Relaxed point defects in Sr2PdZn (Amm2)

Each is one defect in a periodic cell, named by the atoms that it adds and removes. Nearby atoms may have rearranged, and its site needn't be the most stable one. Unless it was free, the lattice is the bulk crystal's, which may come from another functional.

One Zn vacancy (Pd12Sr24Zn11), relaxed in r2SCAN:
47
Lattice="0 0 -11.6015 8.9564 6.7865 -5.8007 0 -13.573 23.203" pbc="T T T"
Sr 6.667 4.532 -13.258
Pd 4.473 2.246 -12.248
Zn 6.735 2.283 -10.972
Sr 8.947 4.58 -10.027
Sr 6.768 2.254 -7.457
Pd 4.689 0 -6.605
Zn 6.699 4.503 -5.172
Zn 6.786 0 -5.147
Sr 4.487 -2.206 -4.226
Sr 4.487 2.206 -4.226
Sr 2.239 -4.49 -1.644
Sr 2.239 0 -1.557
Sr 6.713 0 -1.637
Pd 0.005 -2.246 -0.647
Pd 4.473 -2.246 -0.647
Zn 6.735 -2.283 0.629
Zn 2.239 -2.25 0.687
Sr 4.513 0 1.632
Sr 0.02 -4.49 1.657
Sr 4.458 -4.49 1.657
Sr 6.768 -2.254 4.145
Sr 2.239 -6.786 4.168
Sr 2.239 -2.099 4.231
Pd 0.005 -9.09 5.142
Pd 0.005 -4.483 5.142
Pd 4.473 -4.483 5.142
Zn 2.239 -9.103 6.42
Zn 2.239 -4.47 6.42
Zn 6.699 -4.503 6.43
Sr 0.025 -6.786 7.39
Sr 4.453 -6.786 7.39
Sr 8.922 -6.786 7.433
Sr 6.667 -4.532 9.945
Sr 2.239 -9.083 9.957
Pd 8.745 -6.786 10.797
Pd 0.042 -6.786 10.947
Pd 4.436 -6.786 10.947
Pd 0.005 -11.327 10.955
Zn 2.239 -11.323 12.288
Zn 2.239 -6.786 12.259
Zn 6.649 -6.786 12.255
Sr 8.947 -4.58 13.176
Sr 0.02 -9.083 13.258
Sr 4.458 -9.083 13.258
Sr 2.239 -11.474 15.833
Sr 6.721 -6.786 15.766
Pd 4.473 -9.09 16.744
